Relaxed structures from a DFT study of the reaction O-H* + ZrCp(NMe2)3 → O-Zr(C5H5)(NMe2)2* + HNMe2 (first ligand exchange) on hydroxylated α-Al2O3(0001), with 15.3 bridging OH per nm²

They can include metastable forms and reference structures, such as a clean host or a free molecule. Learned potentials proposed many of the starting structures, and made any amorphous part.

A slab (Al49C11H44N3O84Zr), relaxed in r2SCAN+rVV10 with the first 35 atoms held:
192
Lattice="12.5758 0 0 -6.2879 10.891 0 0 0 27.5" pbc="T T F"
Al 0.001 0 6
Al 8.085 1.556 6
Al 3.594 3.112 6
Al -0.897 4.668 6
Al 7.187 6.224 6
Al 2.696 7.78 6
Al -1.796 9.335 6
O 11.002 0.59 6.137
O 1.299 1.069 6.137
O 3.871 1.453 6.137
O 6.511 2.146 6.137
O 9.383 2.625 6.137
O -0.621 3.009 6.137
O 2.019 3.702 6.137
O 4.892 4.181 6.137
O 7.464 4.565 6.137
O -2.472 5.258 6.137
O 0.401 5.737 6.137
O 2.972 6.121 6.137
O 5.612 6.814 6.137
O -4.091 7.293 6.137
O -1.519 7.677 6.137
O 1.121 8.369 6.137
O 3.994 8.848 6.137
O 6.565 9.233 6.137
O -3.37 9.925 6.137
O -0.498 10.404 6.137
O 2.074 10.789 6.137
Al 5.391 1.038 7.002
Al 0.899 2.594 7.002
Al 8.984 4.149 7.002
Al 4.492 5.705 7.002
Al 0.001 7.261 7.002
Al -4.491 8.817 7.002
Al 3.594 10.373 7.002
Al 2.695 0.518 7.281
Al 10.78 2.075 7.281
Al 6.288 3.63 7.281
Al 1.797 5.187 7.28
Al -2.694 6.743 7.281
Al 5.389 8.3 7.281
Al 0.9 9.854 7.281
O 4.277 0.064 8.281
O 6.788 0.561 8.278
O 9.598 0.936 8.278
O -0.215 1.622 8.281
O 2.298 2.114 8.277
O 5.105 2.488 8.28
O 7.866 3.179 8.284
O 10.38 3.671 8.279
O 0.614 4.044 8.278
O 3.377 4.732 8.277
O 5.89 5.226 8.28
O 8.696 5.599 8.281
O -1.114 6.287 8.28
O 1.402 6.781 8.278
O 4.207 7.155 8.279
O 6.97 7.846 8.279
O -3.091 8.337 8.276
O -0.281 8.71 8.278
O 2.478 9.403 8.278
O 4.993 9.897 8.276
O -4.772 10.268 8.278
Al 3.592 3.111 9.146
Al -0.897 4.665 9.15
Al 7.184 6.227 9.147
Al 0.003 -0.001 9.155
Al 8.087 1.554 9.151
Al 2.697 7.783 9.155
Al -1.792 9.33 9.15
Al 5.387 1.031 9.611
Al 0.893 2.589 9.611
Al 8.976 4.152 9.613
Al 4.489 5.707 9.607
Al 0.006 7.259 9.611
Al -4.49 8.821 9.61
Al 3.594 10.378 9.612
O 8.362 0.128 10.458
O 11.188 0.486 10.467
O 1.115 0.963 10.469
O 3.866 1.665 10.468
O 6.686 2.035 10.472
O 9.19 2.527 10.472
O -0.624 3.233 10.465
O 2.198 3.586 10.463
O 4.691 4.073 10.465
O 7.45 4.792 10.474
O -2.291 5.146 10.469
O 0.216 5.631 10.468
O 2.977 6.329 10.471
O 5.793 6.71 10.468
O 8.305 7.186 10.459
O -1.515 7.895 10.463
O 1.315 8.246 10.467
O 3.807 8.745 10.455
O 6.566 9.463 10.455
O -3.177 9.805 10.467
O -0.675 10.293 10.465
Al 2.695 0.497 11.402
Al 10.779 2.075 11.392
Al 6.268 3.629 11.376
Al 1.8 5.179 11.388
Al -2.689 6.741 11.385
Al 5.393 8.331 11.389
Al 0.919 9.846 11.381
Al -0.014 0.027 11.733
Al 8.057 1.586 11.724
Al 3.546 3.085 11.712
Al -0.92 4.688 11.72
Al 7.175 6.259 11.709
Al 2.705 7.784 11.732
Al -1.799 9.347 11.72
O 6.946 0.438 12.604
H 4.819 0.612 12.622
O 9.597 1.119 12.571
O -0.416 1.551 12.634
O 2.428 1.971 12.601
H 0.341 2.163 12.637
O 5.102 2.677 12.579
O 7.634 3.122 12.626
O -2.043 3.56 12.614
H 8.383 3.743 12.65
O 0.619 4.22 12.573
O 5.955 5.172 12.588
O 8.696 5.761 12.569
O -1.319 6.208 12.629
O 1.584 6.651 12.622
H -0.571 6.829 12.645
O 4.248 7.435 12.623
O 6.781 7.775 12.61
O -2.928 8.219 12.614
H 7.525 8.4 12.643
O -0.259 8.867 12.564
O 2.283 9.316 12.61
O 5.125 9.807 12.58
H 3.049 9.914 12.649
O -4.761 10.406 12.553
O -2.204 10.866 12.626
O 3.145 4.586 12.661
H 3.988 5.055 12.692
H 4.67 6.578 12.75
H 7.339 0.134 13.427
H -1.641 3.269 13.435
H -2.524 7.921 13.433
H 5.362 9.44 13.434
H 9.776 1.337 13.485
H 2.743 1.829 13.504
H 5.227 2.998 13.477
H 0.768 4.536 13.463
H 6.219 4.886 13.468
H 8.855 6.023 13.475
H 1.997 6.397 13.451
H -0.059 9.092 13.473
H -4.57 10.635 13.462
H 5.15 0.195 14.685
H 7.113 2.019 14.684
H 1.015 2.948 14.868
H 4.683 6.325 14.878
H 1.305 0.72 15.009
H 6.958 5.854 15.023
H 2.898 0.011 15.381
H 7.525 4.218 15.416
C 5.617 0.621 15.563
C 6.653 1.584 15.564
C 2.162 0.751 15.7
N 2.734 2.086 15.734
N 5.46 4.532 15.722
C 6.834 5.007 15.716
C 1.654 3.062 15.754
H 2.037 4.085 15.756
H 3.507 5.351 15.755
C 4.551 5.674 15.751
Zr 4.584 2.774 16.458
H 1.016 2.948 16.644
H 4.706 6.292 16.649
H 1.765 0.441 16.681
H 7.145 5.382 16.705
C 5.243 0.381 16.909
C 6.92 1.933 16.912
H -1.821 10.599 17.243
H 7.648 2.656 17.25
C 6.051 1.189 17.743
N 3.944 3.489 18.287
H 2.402 2.077 18.481
H 5.477 4.909 18.478
H 6.007 1.235 18.821
C 2.981 2.773 19.094
C 4.737 4.39 19.093
H 2.272 3.462 19.577
H 4.11 5.154 19.576
H 3.463 2.193 19.899
H 5.276 3.862 19.897

A slab (Al49C11H44N3O84Zr), relaxed in r2SCAN+rVV10 with the first 35 atoms held:
192
Lattice="12.5758 0 0 -6.2879 10.891 0 0 0 27.5" pbc="T T F"
Al 0.001 0 6
Al 8.085 1.556 6
Al 3.594 3.112 6
Al -0.897 4.668 6
Al 7.187 6.224 6
Al 2.696 7.78 6
Al -1.796 9.335 6
O 11.002 0.59 6.137
O 1.299 1.069 6.137
O 3.871 1.453 6.137
O 6.511 2.146 6.137
O 9.383 2.625 6.137
O -0.621 3.009 6.137
O 2.019 3.702 6.137
O 4.892 4.181 6.137
O 7.464 4.565 6.137
O -2.472 5.258 6.137
O 0.401 5.737 6.137
O 2.972 6.121 6.137
O 5.612 6.814 6.137
O -4.091 7.293 6.137
O -1.519 7.677 6.137
O 1.121 8.369 6.137
O 3.994 8.848 6.137
O 6.565 9.233 6.137
O -3.37 9.925 6.137
O -0.498 10.404 6.137
O 2.074 10.789 6.137
Al 5.391 1.038 7.002
Al 0.899 2.594 7.002
Al 8.984 4.149 7.002
Al 4.492 5.705 7.002
Al 0.001 7.261 7.002
Al -4.491 8.817 7.002
Al 3.594 10.373 7.002
Al 2.695 0.519 7.28
Al 10.78 2.075 7.281
Al 6.289 3.631 7.281
Al 1.797 5.187 7.281
Al -2.694 6.742 7.28
Al 5.39 8.298 7.281
Al 0.899 9.854 7.281
O 4.276 0.066 8.278
O 6.79 0.56 8.277
O 9.599 0.932 8.279
O -0.216 1.621 8.281
O 2.297 2.115 8.278
O 5.107 2.49 8.278
O 7.869 3.177 8.281
O 10.382 3.671 8.279
O 0.614 4.044 8.28
O 3.377 4.732 8.281
O 5.89 5.226 8.279
O 8.699 5.6 8.278
O -1.115 6.29 8.279
O 1.399 6.782 8.278
O 4.208 7.156 8.28
O 6.97 7.844 8.28
O -3.092 8.338 8.277
O -0.283 8.712 8.278
O 2.479 9.4 8.281
O 4.992 9.893 8.278
O -4.775 10.268 8.278
Al 7.188 6.222 9.15
Al -1.794 9.335 9.147
Al 8.088 1.555 9.151
Al 3.594 3.109 9.15
Al -0.897 4.668 9.152
Al 2.696 7.778 9.152
Al -6.288 10.89 9.151
Al 5.39 1.04 9.609
Al 0.893 2.594 9.612
Al 8.981 4.149 9.612
Al 4.488 5.705 9.612
Al -0.002 7.26 9.611
Al -4.495 8.818 9.609
Al 3.592 10.373 9.613
O 8.359 0.119 10.462
O 11.189 0.477 10.468
O 1.113 0.962 10.463
O 3.871 1.677 10.458
O 6.696 2.034 10.47
O 9.197 2.519 10.466
O -0.623 3.231 10.47
O 2.2 3.588 10.473
O 4.706 4.076 10.469
O 7.463 4.788 10.466
O -2.291 5.15 10.464
O 0.208 5.628 10.46
O 2.968 6.341 10.464
O 5.796 6.7 10.468
O 8.298 7.19 10.464
O -1.518 7.901 10.466
O 1.302 8.258 10.469
O 3.805 8.742 10.468
O 6.563 9.454 10.464
O -3.186 9.813 10.463
O -0.683 10.302 10.463
Al 2.697 0.518 11.379
Al 10.779 2.074 11.4
Al 6.293 3.629 11.388
Al 1.789 5.18 11.388
Al -2.695 6.741 11.384
Al 5.389 8.297 11.386
Al 0.9 9.852 11.385
Al 12.558 0.019 11.721
Al 8.068 1.574 11.721
Al 3.575 3.13 11.72
Al -0.926 4.683 11.724
Al 7.162 6.244 11.72
Al 2.671 7.792 11.725
Al -1.82 9.357 11.713
O 6.95 0.442 12.62
H 4.816 0.608 12.645
O 9.61 1.086 12.555
O -0.416 1.542 12.626
O 2.452 1.993 12.599
H 0.315 2.184 12.626
O 5.117 2.651 12.566
O 7.671 3.097 12.631
O 10.518 3.559 12.601
H 8.432 3.704 12.637
O 0.612 4.224 12.592
O 3.169 4.648 12.634
O 6.044 5.108 12.615
O 8.702 5.78 12.574
O -1.323 6.209 12.631
O 1.526 6.664 12.58
H -0.563 6.815 12.644
O 4.215 7.317 12.564
O 6.762 7.765 12.629
O -2.939 8.225 12.613
H 7.515 8.381 12.646
O -0.285 8.9 12.584
O 2.273 9.314 12.632
O 5.146 9.779 12.616
H 3.029 9.926 12.648
O -4.763 10.431 12.564
O -2.219 10.877 12.623
H 3.914 5.273 12.655
H 7.376 0.154 13.431
H 2.832 1.688 13.426
H 6.45 4.819 13.435
H 1.813 6.374 13.449
H -2.515 7.938 13.426
H 5.551 9.478 13.433
H 9.804 1.333 13.458
H 5.29 2.889 13.477
H -1.745 3.404 13.503
H 0.733 4.586 13.476
H 8.85 6.098 13.464
H 4.388 7.552 13.475
H -0.176 9.284 13.454
H -4.568 10.656 13.473
H 0.607 1.678 14.681
H 2.607 3.459 14.716
H 0.277 7.648 14.715
H 9.102 4.534 14.904
H 9.352 2.288 14.991
H 2.553 7.234 15.017
H 10.93 1.542 15.357
H 3.09 5.607 15.47
C 1.083 2.076 15.568
C 2.143 3.014 15.588
C 10.205 2.289 15.688
N 1.024 5.957 15.732
C 2.404 6.412 15.734
H -0.919 6.795 15.681
C 0.13 7.104 15.657
N -1.777 3.612 15.754
C 9.731 4.601 15.802
H -2.451 5.619 15.859
Zr 0.097 4.24 16.478
H 0.291 7.801 16.494
H 9.795 1.964 16.659
H 9.079 4.456 16.679
H 2.702 6.815 16.716
C 0.696 1.828 16.909
C 2.41 3.339 16.941
H -0.098 1.169 17.231
H 3.151 4.042 17.293
C 1.518 2.606 17.758
N -0.519 5.003 18.298
H -2.06 3.594 18.521
H 1 6.441 18.458
H 1.469 2.64 18.836
C -1.483 4.305 19.12
C 0.267 5.928 19.084
H -2.194 5.004 19.585
H -0.368 6.694 19.554
H -1.002 3.744 19.939
H 0.812 5.421 19.898

A slab (Al49C11H44N3O84Zr), relaxed in r2SCAN+rVV10 with the first 35 atoms held:
192
Lattice="12.5758 0 0 -6.2879 10.891 0 0 0 27.5" pbc="T T F"
Al 0.001 0 6
Al 8.085 1.556 6
Al 3.594 3.112 6
Al -0.897 4.668 6
Al 7.187 6.224 6
Al 2.696 7.78 6
Al -1.796 9.335 6
O 11.002 0.59 6.137
O 1.299 1.069 6.137
O 3.871 1.453 6.137
O 6.511 2.146 6.137
O 9.383 2.625 6.137
O -0.621 3.009 6.137
O 2.019 3.702 6.137
O 4.892 4.181 6.137
O 7.464 4.565 6.137
O -2.472 5.258 6.137
O 0.401 5.737 6.137
O 2.972 6.121 6.137
O 5.612 6.814 6.137
O -4.091 7.293 6.137
O -1.519 7.677 6.137
O 1.121 8.369 6.137
O 3.994 8.848 6.137
O 6.565 9.233 6.137
O -3.37 9.925 6.137
O -0.498 10.404 6.137
O 2.074 10.789 6.137
Al 5.391 1.038 7.002
Al 0.899 2.594 7.002
Al 8.984 4.149 7.002
Al 4.492 5.705 7.002
Al 0.001 7.261 7.002
Al -4.491 8.817 7.002
Al 3.594 10.373 7.002
Al 2.695 0.519 7.28
Al 10.78 2.075 7.281
Al 6.289 3.631 7.281
Al 1.797 5.187 7.281
Al -2.694 6.743 7.281
Al 5.39 8.298 7.281
Al 0.899 9.854 7.281
O 4.275 0.066 8.28
O 6.789 0.56 8.277
O 9.598 0.933 8.278
O -0.216 1.621 8.28
O 2.297 2.115 8.278
O 5.106 2.489 8.279
O 7.869 3.177 8.28
O 10.382 3.671 8.278
O 0.615 4.044 8.278
O 3.376 4.733 8.281
O 5.89 5.227 8.278
O 8.7 5.601 8.279
O -1.115 6.29 8.28
O 1.399 6.783 8.278
O 4.208 7.156 8.279
O 6.971 7.844 8.281
O -3.092 8.339 8.279
O -0.284 8.712 8.279
O 2.478 9.4 8.281
O 4.992 9.893 8.277
O -4.775 10.268 8.279
Al -0.896 4.667 9.15
Al -1.795 9.335 9.149
Al -6.288 10.889 9.15
Al 8.086 1.554 9.151
Al 3.594 3.11 9.151
Al 7.188 6.221 9.151
Al 2.696 7.778 9.152
Al 5.388 1.04 9.61
Al 0.895 2.594 9.61
Al 8.981 4.15 9.611
Al 4.489 5.706 9.612
Al -0.003 7.262 9.611
Al -4.494 8.816 9.611
Al 3.59 10.371 9.612
O 8.36 0.121 10.463
O 11.186 0.476 10.465
O 1.114 0.965 10.466
O 3.868 1.677 10.463
O 6.696 2.034 10.467
O 9.197 2.52 10.465
O -0.623 3.232 10.463
O 2.202 3.586 10.47
O 4.705 4.076 10.465
O 7.463 4.789 10.463
O -2.289 5.145 10.469
O 0.212 5.632 10.462
O 2.967 6.344 10.462
O 5.797 6.701 10.467
O 8.3 7.188 10.468
O -1.52 7.9 10.467
O 1.302 8.258 10.47
O 3.806 8.741 10.466
O 6.563 9.455 10.464
O -3.188 9.813 10.468
O -0.685 10.302 10.463
Al 2.695 0.518 11.383
Al 10.779 2.071 11.387
Al 6.29 3.63 11.385
Al 1.796 5.186 11.384
Al -2.693 6.74 11.389
Al 5.39 8.295 11.389
Al 0.9 9.854 11.385
Al 12.554 0.017 11.72
Al 8.064 1.578 11.723
Al 3.574 3.134 11.722
Al -0.92 4.682 11.718
Al 7.165 6.244 11.723
Al 2.672 7.795 11.726
Al -1.821 9.355 11.717
O 6.942 0.445 12.614
H 4.829 0.6 12.639
O 9.604 1.099 12.569
O -0.424 1.538 12.618
O 2.464 1.996 12.634
H 0.32 2.162 12.637
O 5.117 2.653 12.561
O 7.662 3.098 12.628
O -2.042 3.551 12.61
O 0.625 4.218 12.566
O 3.167 4.656 12.619
O 6.041 5.11 12.61
O 8.707 5.768 12.571
O -1.317 6.203 12.634
O 1.539 6.667 12.606
H -0.559 6.814 12.646
O 4.216 7.317 12.56
O 6.763 7.764 12.63
O -2.939 8.221 12.613
O -0.282 8.896 12.578
O 2.273 9.321 12.626
O 5.138 9.778 12.606
H 3.029 9.933 12.647
O -4.767 10.437 12.568
O -2.215 10.879 12.626
H 8.417 3.711 12.654
H 3.914 5.278 12.652
H 7.514 8.381 12.656
H 7.355 0.163 13.435
H 2.925 1.667 13.412
H -1.659 3.265 13.445
H 6.439 4.818 13.434
H -2.533 7.94 13.437
H 5.515 9.498 13.443
H 9.778 1.355 13.474
H 5.301 2.89 13.47
H 0.786 4.541 13.454
H 8.868 6.032 13.476
H 1.863 6.4 13.472
H 4.39 7.528 13.476
H -0.156 9.246 13.46
H -4.614 10.712 13.472
H 1.08 2.766 14.632
H 0.189 7.65 14.703
H 2.598 7.999 14.805
H 3.342 3.643 14.854
H -0.781 4.708 14.907
H 4.982 4.13 15.246
C 0.58 3.047 15.548
C 4.093 3.614 15.647
C -0.408 4.055 15.687
H 4.38 2.564 15.833
C 0.274 7.397 15.768
C 2.656 7.514 15.79
H 3.578 6.93 15.853
N 1.498 6.665 16.037
H -0.605 6.814 16.046
H 0.243 8.337 16.342
H 2.719 8.326 16.533
C 0.778 2.458 16.818
N 3.625 4.274 16.847
H 1.472 1.661 17.043
C -0.819 4.083 17.039
Zr 1.658 4.869 17.053
H -1.551 4.75 17.47
H 5.546 4.876 17.474
C -0.084 3.098 17.739
C 4.667 4.33 17.85
H 5.015 3.325 18.136
H 1.266 7.607 18.602
H 4.312 4.841 18.745
H -0.173 2.874 18.792
N 1.671 5.589 18.98
C 1.361 6.922 19.445
H 2.073 3.661 19.725
H 0.42 6.948 20.016
C 1.806 4.662 20.081
H 2.15 7.306 20.11
H 0.879 4.573 20.671
H 2.603 4.978 20.772

A slab (Al49C11H44N3O84Zr), relaxed in r2SCAN+rVV10 with the first 35 atoms held:
192
Lattice="12.5758 0 0 -6.2879 10.891 0 0 0 27.5" pbc="T T F"
Al 0.001 0 6
Al 8.085 1.556 6
Al 3.594 3.112 6
Al -0.897 4.668 6
Al 7.187 6.224 6
Al 2.696 7.78 6
Al -1.796 9.335 6
O 11.002 0.59 6.137
O 1.299 1.069 6.137
O 3.871 1.453 6.137
O 6.511 2.146 6.137
O 9.383 2.625 6.137
O -0.621 3.009 6.137
O 2.019 3.702 6.137
O 4.892 4.181 6.137
O 7.464 4.565 6.137
O -2.472 5.258 6.137
O 0.401 5.737 6.137
O 2.972 6.121 6.137
O 5.612 6.814 6.137
O -4.091 7.293 6.137
O -1.519 7.677 6.137
O 1.121 8.369 6.137
O 3.994 8.848 6.137
O 6.565 9.233 6.137
O -3.37 9.925 6.137
O -0.498 10.404 6.137
O 2.074 10.788 6.137
Al 5.39 1.038 7.002
Al 0.899 2.594 7.002
Al 8.984 4.149 7.002
Al 4.492 5.705 7.002
Al 0.001 7.261 7.002
Al -4.49 8.817 7.002
Al 3.594 10.373 7.002
Al 2.696 0.519 7.281
Al 10.78 2.075 7.281
Al 6.288 3.631 7.281
Al 1.797 5.187 7.28
Al -2.694 6.743 7.281
Al 5.391 8.299 7.281
Al 0.898 9.854 7.28
O 4.275 0.066 8.281
O 6.788 0.559 8.278
O 9.598 0.934 8.279
O -0.216 1.621 8.281
O 2.298 2.115 8.279
O 5.106 2.488 8.28
O 7.868 3.176 8.282
O 10.381 3.67 8.279
O 0.614 4.045 8.278
O 3.377 4.734 8.279
O 5.89 5.227 8.279
O 8.699 5.6 8.28
O -1.115 6.289 8.28
O 1.4 6.783 8.278
O 4.208 7.156 8.278
O 6.97 7.844 8.281
O -3.092 8.337 8.278
O -0.284 8.712 8.279
O 2.479 9.401 8.279
O 4.993 9.896 8.278
O -4.774 10.268 8.279
Al -0.897 4.666 9.15
Al 2.697 7.779 9.147
Al 8.085 1.553 9.151
Al 3.594 3.112 9.153
Al 7.187 6.222 9.152
Al -1.797 9.334 9.151
Al -6.284 10.89 9.151
Al 5.385 1.038 9.612
Al 0.897 2.593 9.612
Al 8.979 4.149 9.613
Al 4.489 5.704 9.611
Al -0.003 7.262 9.609
Al -4.492 8.818 9.613
Al 3.593 10.375 9.609
O 8.362 0.122 10.459
O 11.187 0.478 10.47
O 1.113 0.963 10.466
O 3.868 1.675 10.471
O 6.691 2.032 10.473
O 9.197 2.52 10.469
O -0.621 3.233 10.465
O 2.2 3.593 10.464
O 4.7 4.072 10.461
O 7.459 4.785 10.465
O -2.289 5.145 10.468
O 0.213 5.635 10.465
O 2.973 6.345 10.465
O 5.793 6.702 10.469
O 8.297 7.187 10.469
O -1.521 7.898 10.464
O 1.306 8.257 10.463
O 3.808 8.747 10.462
O 6.562 9.454 10.462
O -3.184 9.812 10.468
O -0.684 10.297 10.464
Al 2.695 0.518 11.401
Al 10.784 2.073 11.389
Al 6.281 3.625 11.39
Al 1.797 5.186 11.384
Al -2.695 6.741 11.386
Al 5.391 8.296 11.384
Al 0.901 9.854 11.38
Al 12.559 0.018 11.721
Al 8.067 1.575 11.721
Al 3.565 3.127 11.724
Al -0.922 4.689 11.719
Al 7.162 6.236 11.725
Al 2.671 7.801 11.713
Al -1.814 9.354 11.721
O 6.943 0.437 12.599
H 4.805 0.629 12.627
O 9.608 1.096 12.567
O -0.413 1.54 12.632
O 2.434 2.003 12.602
H 0.348 2.147 12.637
O 5.103 2.668 12.592
O 7.66 3.092 12.636
O -2.038 3.552 12.614
O 0.618 4.225 12.574
O 3.169 4.653 12.63
O 6.017 5.109 12.58
H 3.93 5.258 12.644
O 8.706 5.761 12.565
O -1.322 6.209 12.629
O 1.554 6.669 12.614
H -0.569 6.825 12.646
O 4.206 7.344 12.583
O 6.764 7.758 12.633
O -2.937 8.223 12.617
O -0.272 8.875 12.564
O 2.273 9.322 12.623
O 5.152 9.777 12.618
H 3.02 9.943 12.645
O -4.763 10.421 12.555
O -2.213 10.877 12.625
H 8.405 3.717 12.658
H 7.519 8.37 12.65
H 7.325 0.132 13.426
H -1.627 3.262 13.432
H 1.98 6.381 13.426
H -2.528 7.921 13.432
H 5.577 9.484 13.429
H 9.781 1.335 13.477
H 2.748 1.846 13.503
H 5.223 3.031 13.476
H 0.763 4.548 13.464
H 6.302 4.823 13.451
H 8.877 6.003 13.475
H 4.315 7.725 13.455
H -0.076 9.101 13.473
H -4.571 10.67 13.459
H 5.098 0.123 14.676
H 7.093 1.909 14.717
H 4.749 6.104 14.729
H 1.007 2.96 14.877
H 1.252 0.719 14.999
H 7.026 5.684 15.023
H -3.458 10.867 15.371
H 7.561 4.056 15.481
C 5.57 0.524 15.564
C 6.626 1.464 15.587
C 2.106 0.727 15.695
N 2.701 2.05 15.748
N 5.496 4.407 15.737
C 6.875 4.863 15.741
H 3.554 5.246 15.694
C 4.602 5.555 15.668
C 1.635 3.042 15.775
H 2.031 4.059 15.813
Zr 4.572 2.682 16.472
H 4.764 6.248 16.508
H 1.699 0.413 16.67
H 0.982 2.914 16.654
H 7.171 5.268 16.723
C 5.179 0.275 16.904
C 6.888 1.791 16.941
H -1.902 10.505 17.224
H 7.627 2.495 17.296
C 5.996 1.056 17.755
N 3.947 3.438 18.291
H 2.398 2.038 18.509
H 5.468 4.872 18.452
H 5.941 1.091 18.833
C 2.976 2.745 19.11
C 4.728 4.366 19.076
H 4.092 5.139 19.534
H 2.268 3.447 19.574
H 3.452 2.182 19.93
H 5.265 3.865 19.899

A slab (Al49C9H37N2O84Zr), relaxed in r2SCAN+rVV10 with the first 35 atoms held:
182
Lattice="12.5758 0 0 -6.2879 10.891 0 0 0 27.5" pbc="T T F"
Al 0.001 0 6
Al 8.085 1.556 6
Al 3.594 3.112 6
Al -0.897 4.668 6
Al 7.187 6.224 6
Al 2.696 7.78 6
Al -1.796 9.335 6
O 11.002 0.59 6.137
O 1.299 1.069 6.137
O 3.871 1.453 6.137
O 6.511 2.146 6.137
O 9.383 2.625 6.137
O -0.621 3.009 6.137
O 2.019 3.702 6.137
O 4.892 4.181 6.137
O 7.464 4.565 6.137
O -2.472 5.258 6.137
O 0.401 5.737 6.137
O 2.972 6.121 6.137
O 5.612 6.814 6.137
O -4.091 7.293 6.137
O -1.519 7.677 6.137
O 1.121 8.369 6.137
O 3.994 8.848 6.137
O 6.565 9.233 6.137
O -3.37 9.925 6.137
O -0.498 10.404 6.137
O 2.074 10.789 6.137
Al 5.391 1.038 7.002
Al 0.899 2.594 7.002
Al 8.984 4.149 7.002
Al 4.492 5.705 7.002
Al 0.001 7.261 7.002
Al -4.491 8.817 7.002
Al 3.594 10.373 7.002
Al 2.696 0.517 7.283
Al 10.779 2.073 7.282
Al 6.29 3.629 7.28
Al 1.798 5.19 7.279
Al -2.695 6.744 7.279
Al 5.39 8.298 7.28
Al 0.899 9.854 7.282
O 4.272 0.07 8.287
O 6.785 0.558 8.281
O 9.599 0.934 8.28
O -0.215 1.623 8.287
O 2.296 2.119 8.288
O 5.105 2.489 8.284
O 7.873 3.172 8.281
O 10.389 3.666 8.282
O 0.615 4.043 8.284
O 3.376 4.728 8.277
O 5.891 5.221 8.277
O 8.703 5.596 8.277
O -1.116 6.289 8.275
O 1.397 6.785 8.272
O 4.211 7.155 8.27
O 6.973 7.843 8.277
O -3.095 8.34 8.274
O -0.289 8.716 8.277
O 2.479 9.404 8.275
O 4.993 9.895 8.275
O -4.778 10.27 8.281
Al 3.598 3.115 9.147
Al -0.898 4.675 9.142
Al 7.192 6.219 9.147
Al 8.087 1.548 9.158
Al 2.698 7.785 9.152
Al -1.801 9.332 9.16
Al 6.284 10.885 9.153
Al 5.387 1.035 9.619
Al 0.899 2.591 9.607
Al 8.984 4.14 9.611
Al 4.5 5.714 9.601
Al -0.002 7.281 9.607
Al -4.498 8.811 9.612
Al 3.586 10.366 9.617
O 2.972 6.342 10.419
O -1.532 7.892 10.449
O 8.359 0.127 10.465
O 11.186 0.471 10.472
O 1.107 0.962 10.475
O 3.852 1.689 10.475
O 6.694 2.038 10.467
O 9.208 2.52 10.478
O -0.596 3.225 10.499
O 2.186 3.611 10.496
O 4.694 4.081 10.474
O 7.469 4.78 10.458
O -2.281 5.13 10.465
O 0.208 5.633 10.455
O 5.811 6.695 10.452
O 8.307 7.179 10.459
O 1.308 8.267 10.45
O 3.81 8.736 10.454
O 6.556 9.442 10.466
O -3.19 9.807 10.465
O -0.696 10.299 10.477
Al 1.809 5.269 11.333
Al 2.687 0.506 11.367
Al 10.789 2.06 11.401
Al 6.295 3.626 11.385
Al -2.688 6.736 11.375
Al 5.376 8.262 11.419
Al 0.897 9.854 11.412
Al 8.07 1.573 11.737
Al 3.576 3.149 11.715
Al -0.905 4.674 11.709
Al 7.176 6.236 11.711
Al 2.673 7.801 11.734
Al -1.812 9.355 11.745
Al 6.245 10.848 11.725
O 4.214 7.321 12.515
O 4.03 0.016 12.616
O 6.92 0.468 12.591
H 4.806 0.601 12.648
O 9.618 1.11 12.576
O -0.415 1.484 12.65
H 0.453 1.907 12.622
O 2.365 2.079 12.621
O 5.095 2.659 12.569
O 7.656 3.098 12.632
O -1.986 3.545 12.633
O 6.033 5.109 12.573
H 3.919 5.289 12.642
O 8.719 5.754 12.565
O -1.295 6.2 12.595
O 1.585 6.667 12.6
H -0.538 6.805 12.553
O 6.782 7.747 12.626
O -2.936 8.21 12.61
H 7.537 8.356 12.635
O -0.278 8.95 12.574
O 2.282 9.337 12.606
O 5.12 9.751 12.606
H 3.049 9.934 12.631
O -4.763 10.446 12.55
H 8.391 3.734 12.664
O 0.677 4.385 12.694
O 3.163 4.671 12.663
H 1.053 3.497 12.795
H -0.012 8.4 13.336
H 6.359 4.858 13.438
H 7.166 0.128 13.454
H 9.766 1.331 13.495
H 2.721 1.768 13.46
H 5.319 2.842 13.48
H -1.6 3.273 13.469
H 8.856 6.048 13.466
H 4.153 7.099 13.477
H -2.559 7.947 13.453
H 5.394 9.423 13.465
H -4.551 10.534 13.477
Zr 1.524 5.785 14.421
H 0.543 2.606 14.633
H 4.452 4.544 14.711
H 1.639 9.051 14.818
N 3.543 6.422 15.004
N 0.261 7.467 14.994
H 5.565 5.862 15.129
H -1.577 6.445 15.14
H -1.691 8.214 15.201
C 0.795 3.394 15.327
C 4.566 5.439 15.321
H 0.021 9.537 15.3
C 0.787 8.756 15.429
C -1.087 7.343 15.513
H 3.246 8.453 15.512
H -1.167 4.392 15.64
H 2.969 3.087 15.682
H 4.863 7.836 15.823
C 2.062 3.637 15.89
C -0.112 4.333 15.863
C 3.793 7.579 15.851
H 4.554 5.135 16.38
H 1.075 8.764 16.493
H -1.136 7.338 16.615
C 1.928 4.699 16.816
C 0.594 5.125 16.802
H 3.54 7.405 16.912
H 2.716 5.122 17.419
H 0.185 5.925 17.398
